Relaxed structures from a DFT study of the gas-phase insertion NbI5 + SiF2 → Nb(SiF2I)I4

They can include metastable forms and fragments. Learned potentials proposed many of the starting structures.

A free molecule (2 F, 5 I, 1 Nb and 1 Si atoms, singlet), relaxed in ωB97X-D3(BJ):
9
pbc="F F F"
Nb -0.442 -0.467 0.863
F 1.372 2.138 -1.039
Si 0.411 0.874 -1.106
F -0.362 1.15 -2.468
I 1.725 -1.189 -1.274
I 0.207 -2.845 1.714
I -2.136 -1.113 -1.041
I 1.491 0.949 1.943
I -2.266 0.502 2.407

The reactants' complex (2 F, 5 I, 1 Nb and 1 Si atoms, singlet), relaxed in ωB97X-D3(BJ):
9
pbc="F F F"
Nb -0.286 -0.905 0.398
I -2.028 0.567 1.736
I 0.04 -2.726 2.155
I 1.709 -1.553 -1.172
I -2.105 -1.963 -1.12
I 1.544 0.973 1.402
F 1.41 2.36 -1.672
Si 0.172 2.397 -0.64
F -0.455 0.85 -1.088
